Relaxed structures from a DFT study of a free-standing (001) film of 6 cation layers cut from polar orthorhombic (Pca21) HfO2; polar axis c, 1×2 cell, with 2 × (OH⁻ added on the positive face and H⁺ added on the negative face), doped with 1 Zr for Hf per 52 Å² cell

They can include metastable forms, forms that only their symmetry keeps from distorting, and reference structures, such as a clean host or a free molecule. Many lattices were held, and may come from another functional. Learned potentials proposed many of the starting structures, and made any amorphous part.

A film (4 H, 23 Hf, 50 O and 1 Zr atoms), relaxed in r2SCAN+rVV10:
78
Lattice="5.0147 0 0 0 10.4495 0 0 0 30.5" pbc="T T F"
H 1.504 1.885 7.007
O 2.124 1.252 7.398
O 2.674 4.108 7.45
H 3.435 4.727 7.401
O 4.632 5.943 8.074
O 0.573 8.564 8.149
O 0.266 3.176 8.287
O 4.345 0.566 8.693
Hf 3.5 2.414 8.695
Hf 1.164 4.864 8.744
Hf 1.158 10.369 8.782
Hf 4.021 7.649 8.89
O 2.343 6.465 9.734
O 2.749 9.115 9.752
O 2.149 1.301 9.997
O 2.663 3.83 9.985
O 0.392 4.591 10.667
O 4.68 7.16 10.672
O 0.455 9.76 10.723
O 4.485 2.073 10.802
Hf 3.686 0.221 11.104
Hf 1.489 8.013 11.145
Hf 3.604 5.322 11.199
Hf 1.294 2.757 11.289
O 2.319 6.555 12.384
O 2.812 9.158 12.363
O 2.291 1.307 12.461
O 2.71 3.956 12.483
O 4.638 0.608 13.082
O 4.624 5.824 13.06
O 0.492 8.419 13.077
O 0.423 3.241 13.183
Hf 3.678 2.375 13.699
Hf 1.342 5.033 13.744
Hf 3.746 7.624 13.67
Hf 1.368 10.223 13.666
O 2.354 6.43 14.936
O 2.313 1.194 14.956
O 2.749 3.816 14.98
O 2.787 9.038 14.953
O 4.701 7.095 15.501
O 0.433 9.746 15.539
O 4.648 1.904 15.554
O 0.425 4.545 15.642
Hf 3.711 0.131 16.185
Hf 1.365 2.741 16.203
Hf 3.68 5.381 16.233
Hf 1.381 7.959 16.173
O 2.336 1.34 17.456
O 2.738 3.948 17.482
O 2.327 6.584 17.481
O 2.775 9.188 17.582
O 0.372 8.424 17.905
O 4.709 0.7 17.974
O 0.382 3.252 18.091
O 4.618 5.918 18.135
Hf 3.688 2.367 18.693
Hf 1.322 5.042 18.691
Hf 1.323 10.202 18.671
Hf 3.72 7.685 18.866
O 2.658 3.758 19.927
O 2.296 1.176 19.967
O 2.245 6.347 19.991
O 4.932 9.457 20.012
O 2.44 9.047 20.318
O 4.696 1.722 20.71
O 0.223 4.362 20.684
O 4.565 6.993 20.717
Hf 1.455 2.731 21.204
Zr 3.426 5.232 21.245
Hf 3.723 0.05 21.257
Hf 0.924 8.178 21.421
O 2.252 1.086 22.488
O 2.479 3.954 22.453
O 2.188 6.919 22.549
O 4.835 9.391 22.537
H 2.321 1.219 23.437
H 2.127 6.754 23.493

A film (4 H, 23 Hf, 50 O and 1 Zr atoms), relaxed in r2SCAN+rVV10:
78
Lattice="5.0147 0 0 0 10.4495 0 0 0 30.5" pbc="T T F"
H 1.524 1.917 7.02
O 2.146 1.283 7.409
H 3.458 4.758 7.412
O 2.696 4.139 7.46
O 4.654 5.973 8.085
O 0.595 8.594 8.159
O 0.288 3.205 8.296
O 4.367 0.596 8.703
Hf 3.523 2.444 8.705
Hf 1.187 4.893 8.754
Hf 1.181 10.399 8.792
Hf 4.043 7.678 8.9
O 2.365 6.495 9.743
O 2.771 9.145 9.762
O 2.172 1.331 10.007
O 2.684 3.859 9.996
O 0.414 4.62 10.677
O 4.702 7.19 10.682
O 0.477 9.79 10.733
O 4.508 2.103 10.81
Hf 3.708 0.251 11.114
Hf 3.626 5.352 11.209
Hf 1.511 8.043 11.155
Hf 1.316 2.787 11.299
O 2.341 6.585 12.393
O 2.834 9.189 12.373
O 2.314 1.339 12.472
O 2.732 3.987 12.495
O 4.662 0.64 13.092
O 4.646 5.854 13.069
O 0.515 8.449 13.087
O 0.444 3.271 13.194
Hf 3.7 2.405 13.711
Hf 3.769 7.654 13.679
Hf 1.391 10.254 13.677
Hf 1.363 5.062 13.754
O 2.378 6.459 14.944
O 2.337 1.224 14.97
O 2.771 3.845 14.991
O 2.811 9.068 14.963
O 4.724 7.123 15.509
O 0.455 9.777 15.546
O 4.671 1.935 15.566
O 0.449 4.574 15.656
Hf 3.736 0.162 16.198
Hf 1.389 2.77 16.218
Hf 3.701 5.41 16.242
Hf 1.403 7.99 16.179
O 2.362 1.371 17.471
O 2.761 3.977 17.495
O 2.349 6.614 17.485
O 2.799 9.219 17.593
O 0.396 8.456 17.908
O 4.735 0.729 17.989
O 0.406 3.282 18.11
O 4.639 5.95 18.145
Hf 3.713 2.394 18.715
Hf 1.344 5.074 18.696
Hf 1.351 10.234 18.687
Hf 3.746 7.721 18.871
O 2.696 3.812 19.943
O 2.331 1.202 19.984
O 2.258 6.388 19.991
O 4.965 9.465 20.02
O 2.474 9.072 20.327
O 4.721 1.742 20.721
O 0.241 4.407 20.706
O 4.58 7.011 20.731
Zr 1.487 2.778 21.248
Hf 3.445 5.281 21.229
Hf 3.76 0.067 21.273
Hf 0.963 8.182 21.42
O 2.309 1.07 22.523
O 2.531 4.004 22.47
O 2.253 6.901 22.527
O 4.887 9.398 22.541
H 2.346 1.141 23.48
H 2.164 6.681 23.458

A film (4 H, 23 Hf, 50 O and 1 Zr atoms), relaxed in r2SCAN+rVV10:
78
Lattice="5.0147 0 0 0 10.4495 0 0 0 30.4" pbc="T T F"
H 1.522 1.932 6.987
O 2.144 1.298 7.375
O 2.696 4.153 7.426
H 3.458 4.772 7.379
O 4.653 5.987 8.051
O 0.594 8.608 8.123
O 0.287 3.22 8.261
O 4.365 0.61 8.667
Hf 3.522 2.458 8.671
Hf 1.186 4.907 8.719
Hf 1.179 10.413 8.757
Hf 4.042 7.693 8.866
O 2.364 6.51 9.709
O 2.769 9.159 9.728
O 2.17 1.344 9.973
O 2.683 3.873 9.961
O 0.413 4.635 10.642
O 4.701 7.204 10.647
O 0.475 9.803 10.697
O 4.507 2.116 10.775
Hf 3.706 0.265 11.081
Hf 1.509 8.057 11.121
Hf 3.624 5.366 11.174
Hf 1.315 2.801 11.265
O 2.832 9.204 12.34
O 2.313 1.353 12.438
O 2.339 6.599 12.359
O 2.73 4.001 12.46
O 4.645 5.869 13.036
O 4.66 0.654 13.057
O 0.512 8.464 13.052
O 0.443 3.285 13.16
Hf 3.766 7.669 13.646
Hf 1.388 10.268 13.644
Hf 3.699 2.419 13.677
Hf 1.362 5.076 13.72
O 2.335 1.237 14.935
O 2.375 6.474 14.91
O 2.807 9.082 14.932
O 2.769 3.859 14.956
O 4.668 1.948 15.534
O 4.722 7.138 15.476
O 0.452 9.791 15.515
O 0.446 4.588 15.621
Hf 1.399 8.004 16.149
Hf 3.73 0.174 16.167
Hf 1.387 2.783 16.182
Hf 3.699 5.425 16.207
O 2.356 1.383 17.437
O 2.759 3.992 17.459
O 2.345 6.628 17.451
O 2.792 9.231 17.565
O 0.389 8.469 17.881
O 4.728 0.741 17.957
O 0.403 3.295 18.072
O 4.636 5.965 18.112
Hf 3.708 2.411 18.675
Hf 1.341 5.087 18.66
Hf 1.339 10.242 18.658
Hf 3.737 7.731 18.844
O 2.315 1.222 19.947
O 2.678 3.811 19.905
O 2.273 6.386 19.949
O 4.944 9.488 19.995
O 2.456 9.088 20.303
O 4.717 1.764 20.683
O 0.232 4.411 20.675
O 4.579 7.024 20.709
Hf 3.739 0.098 21.23
Hf 1.473 2.787 21.188
Hf 3.433 5.277 21.205
Zr 0.942 8.2 21.43
O 2.507 3.997 22.428
O 2.264 1.127 22.464
O 2.279 6.861 22.508
O 4.839 9.43 22.521
H 2.337 1.259 23.413
H 2.132 6.542 23.403

A film (4 H, 23 Hf, 50 O and 1 Zr atoms), relaxed in r2SCAN+rVV10:
78
Lattice="5.0147 0 0 0 10.4495 0 0 0 30.4" pbc="T T F"
H 1.515 1.933 6.982
O 2.14 1.295 7.361
O 2.695 4.147 7.412
H 3.456 4.766 7.363
O 4.654 5.982 8.038
O 0.594 8.601 8.108
O 0.285 3.214 8.241
O 4.364 0.605 8.65
Hf 3.521 2.452 8.655
Hf 1.184 4.9 8.705
Hf 1.178 10.407 8.741
Hf 4.044 7.687 8.854
O 2.364 6.503 9.693
O 2.769 9.153 9.709
O 2.682 3.866 9.948
O 2.169 1.337 9.96
O 0.412 4.627 10.627
O 4.699 7.198 10.639
O 0.47 9.793 10.678
O 4.507 2.111 10.758
Hf 3.706 0.262 11.063
Hf 1.512 8.051 11.103
Hf 3.623 5.356 11.161
Hf 1.315 2.794 11.252
O 2.331 6.584 12.34
O 2.824 9.21 12.318
O 2.315 1.35 12.428
O 2.732 3.992 12.449
O 4.661 0.645 13.041
O 4.646 5.851 13.023
O 0.526 8.455 13.036
O 0.443 3.275 13.147
Zr 3.775 7.669 13.631
Hf 1.39 10.267 13.634
Hf 3.7 2.411 13.668
Hf 1.365 5.066 13.711
O 2.334 1.23 14.928
O 2.767 3.848 14.948
O 2.368 6.46 14.909
O 2.796 9.081 14.929
O 4.669 1.936 15.523
O 4.723 7.124 15.482
O 0.44 9.777 15.497
O 0.441 4.574 15.61
Hf 1.4 7.996 16.145
Hf 3.729 0.167 16.16
Hf 1.385 2.776 16.175
Hf 3.697 5.415 16.202
O 2.356 1.376 17.431
O 2.345 6.62 17.449
O 2.757 3.983 17.453
O 2.792 9.225 17.56
O 4.731 0.735 17.949
O 0.389 8.464 17.873
O 0.401 3.288 18.064
O 4.634 5.955 18.109
Hf 3.709 2.402 18.67
Hf 1.339 5.08 18.656
Hf 1.343 10.239 18.654
Hf 3.741 7.723 18.838
O 2.324 1.216 19.945
O 2.682 3.808 19.899
O 2.258 6.386 19.953
O 4.947 9.472 19.983
O 2.458 9.084 20.3
O 4.73 1.746 20.682
O 0.231 4.398 20.665
O 4.576 7.013 20.699
Hf 3.751 0.083 21.236
Hf 1.481 2.781 21.185
Hf 3.438 5.274 21.194
Hf 0.95 8.192 21.391
O 2.509 4.004 22.421
O 2.289 1.134 22.466
O 2.24 6.908 22.49
O 4.873 9.415 22.505
H 2.372 1.279 23.412
H 2.141 6.676 23.418

A film (4 H, 23 Hf, 50 O and 1 Zr atoms), relaxed in r2SCAN+rVV10:
78
Lattice="5.0147 0 0 0 10.4495 0 0 0 30.4" pbc="T T F"
H 1.496 1.941 6.998
O 2.128 1.297 7.353
O 2.695 4.136 7.409
H 3.458 4.751 7.355
O 4.658 5.974 8.02
O 0.639 8.583 8.078
O 0.284 3.203 8.233
O 4.357 0.575 8.594
Hf 3.525 2.432 8.646
Hf 1.187 4.89 8.702
Hf 1.177 10.404 8.732
Zr 4.057 7.702 8.808
O 2.351 6.484 9.699
O 2.753 9.148 9.727
O 2.678 3.848 9.941
O 2.17 1.32 9.954
O 0.399 4.608 10.617
O 4.694 7.182 10.614
O 4.51 2.078 10.727
O 0.448 9.774 10.655
Hf 3.69 0.238 11.07
Hf 3.614 5.356 11.147
Hf 1.499 8.035 11.099
Hf 1.306 2.782 11.24
O 2.329 6.582 12.343
O 2.814 9.186 12.33
O 2.302 1.337 12.421
O 2.721 3.984 12.438
O 4.651 0.638 13.033
O 4.637 5.854 13.013
O 0.495 8.45 13.029
O 0.427 3.267 13.131
Hf 3.754 7.65 13.629
Hf 1.375 10.249 13.629
Hf 3.686 2.403 13.659
Hf 1.351 5.057 13.696
O 2.323 1.219 14.918
O 2.755 3.84 14.937
O 2.362 6.454 14.892
O 2.794 9.063 14.917
O 4.658 1.929 15.512
O 4.71 7.12 15.457
O 0.438 9.772 15.495
O 0.432 4.568 15.598
Hf 3.718 0.157 16.149
Hf 1.387 7.985 16.131
Hf 1.374 2.766 16.163
Hf 3.687 5.407 16.188
O 2.346 1.367 17.419
O 2.747 3.974 17.44
O 2.334 6.61 17.433
O 2.782 9.216 17.548
O 4.719 0.726 17.937
O 0.379 8.452 17.86
O 0.391 3.279 18.051
O 4.624 5.947 18.092
Hf 1.329 5.071 18.642
Hf 1.331 10.229 18.64
Hf 3.698 2.394 18.657
Hf 3.73 7.714 18.825
O 2.311 1.207 19.931
O 2.67 3.799 19.886
O 2.248 6.377 19.937
O 4.934 9.463 19.97
O 2.446 9.075 20.287
O 4.717 1.738 20.668
O 0.219 4.389 20.651
O 4.564 7.004 20.685
Hf 3.738 0.075 21.222
Hf 1.468 2.772 21.171
Hf 3.426 5.265 21.18
Hf 0.936 8.185 21.378
O 2.496 3.995 22.407
O 2.275 1.125 22.452
O 2.227 6.899 22.475
O 4.859 9.407 22.492
H 2.358 1.27 23.399
H 2.126 6.663 23.402

A film (4 H, 23 Hf, 50 O and 1 Zr atoms), relaxed in r2SCAN+rVV10:
78
Lattice="5.0147 0 0 0 10.4495 0 0 0 30.5" pbc="T T F"
H 1.496 1.884 7.02
O 2.118 1.249 7.406
H 3.441 4.799 7.422
O 2.674 4.185 7.46
O 4.644 5.976 8.111
O 0.587 8.592 8.177
O 0.295 3.204 8.313
O 4.358 0.592 8.727
Zr 3.523 2.449 8.701
Hf 1.184 4.909 8.777
Hf 1.177 10.393 8.816
Hf 4.036 7.683 8.926
O 2.356 6.499 9.766
O 2.76 9.146 9.785
O 2.162 1.329 10.028
O 2.68 3.866 10.012
O 0.409 4.619 10.698
O 4.696 7.19 10.706
O 0.465 9.785 10.755
O 4.507 2.1 10.851
Hf 3.701 0.255 11.14
Hf 3.623 5.352 11.232
Hf 1.504 8.044 11.184
Hf 1.317 2.788 11.32
O 2.338 6.585 12.417
O 2.829 9.19 12.397
O 2.309 1.338 12.496
O 2.73 3.987 12.516
O 4.655 0.635 13.122
O 4.644 5.855 13.093
O 0.511 8.45 13.113
O 0.445 3.272 13.22
Hf 3.7 2.405 13.733
Hf 3.765 7.655 13.705
Hf 1.387 10.255 13.705
Hf 1.362 5.063 13.779
O 2.335 1.225 14.994
O 2.771 3.847 15.013
O 2.376 6.461 14.968
O 2.808 9.069 14.99
O 4.723 7.125 15.534
O 4.669 1.936 15.592
O 0.454 9.778 15.575
O 0.449 4.576 15.68
Hf 3.732 0.163 16.224
Hf 1.388 2.771 16.24
Hf 1.401 7.991 16.208
Hf 3.7 5.412 16.266
O 2.36 1.372 17.495
O 2.761 3.979 17.517
O 2.348 6.615 17.51
O 2.796 9.221 17.623
O 0.395 8.456 17.938
O 4.733 0.73 18.014
O 0.406 3.283 18.13
O 4.638 5.952 18.17
Hf 3.712 2.398 18.734
Hf 1.343 5.075 18.719
Hf 1.347 10.234 18.716
Hf 3.744 7.72 18.902
O 2.327 1.212 20.008
O 2.686 3.804 19.963
O 2.263 6.382 20.014
O 4.951 9.468 20.047
O 2.462 9.08 20.363
O 4.732 1.743 20.747
O 0.235 4.394 20.729
O 4.579 7.009 20.762
Hf 1.484 2.777 21.248
Hf 3.754 0.079 21.3
Hf 3.441 5.27 21.257
Hf 0.953 8.189 21.454
O 2.292 1.129 22.53
O 2.512 4 22.484
O 2.243 6.903 22.553
O 4.876 9.411 22.569
H 2.374 1.275 23.476
H 2.143 6.669 23.48

A film (4 H, 23 Hf, 50 O and 1 Zr atoms), relaxed in r2SCAN+rVV10:
78
Lattice="5.0147 0 0 0 10.4495 0 0 0 30.4" pbc="T T F"
H 1.531 1.992 6.979
O 2.155 1.344 7.339
O 2.694 4.162 7.434
H 3.455 4.785 7.397
O 4.643 5.975 8.055
O 0.603 8.576 8.133
O 0.287 3.208 8.255
O 4.349 0.586 8.602
Hf 3.519 2.452 8.661
Hf 1.178 4.899 8.723
Zr 1.165 10.415 8.709
Hf 4.036 7.68 8.878
O 2.358 6.495 9.712
O 2.772 9.141 9.744
O 2.173 1.327 9.962
O 2.675 3.856 9.963
O 0.4 4.614 10.644
O 4.509 2.082 10.744
O 4.695 7.181 10.655
O 0.453 9.786 10.686
Hf 3.69 0.243 11.085
Hf 1.497 8.051 11.119
Hf 3.613 5.35 11.178
Hf 1.306 2.78 11.257
O 2.814 9.19 12.349
O 2.3 1.338 12.437
O 2.324 6.585 12.359
O 2.718 3.982 12.461
O 4.629 5.852 13.041
O 4.647 0.642 13.055
O 0.494 8.452 13.054
O 0.425 3.268 13.151
Hf 3.75 7.652 13.648
Hf 1.372 10.253 13.647
Hf 3.684 2.404 13.68
Hf 1.347 5.058 13.717
O 2.32 1.222 14.937
O 2.358 6.456 14.911
O 2.792 9.066 14.937
O 2.752 3.843 14.958
O 4.653 1.931 15.535
O 4.705 7.123 15.479
O 0.436 9.776 15.516
O 0.429 4.57 15.619
Hf 3.715 0.158 16.169
Hf 1.371 2.768 16.184
Hf 3.683 5.409 16.208
Hf 1.383 7.987 16.151
O 2.342 1.368 17.44
O 2.744 3.976 17.461
O 2.329 6.611 17.453
O 2.778 9.217 17.569
O 0.376 8.454 17.881
O 4.715 0.727 17.959
O 0.388 3.28 18.072
O 4.62 5.948 18.113
Hf 3.694 2.395 18.678
Hf 1.325 5.072 18.662
Hf 1.327 10.23 18.661
Hf 3.726 7.716 18.845
O 2.666 3.8 19.907
O 2.307 1.208 19.952
O 2.245 6.378 19.957
O 4.931 9.464 19.991
O 2.441 9.076 20.308
O 4.712 1.739 20.69
O 0.215 4.39 20.672
O 4.56 7.005 20.706
Hf 3.734 0.076 21.243
Hf 1.464 2.773 21.192
Hf 3.422 5.266 21.201
Hf 0.932 8.186 21.399
O 2.492 3.996 22.428
O 2.27 1.124 22.473
O 2.223 6.899 22.497
O 4.855 9.408 22.513
H 2.346 1.263 23.421
H 2.117 6.657 23.421
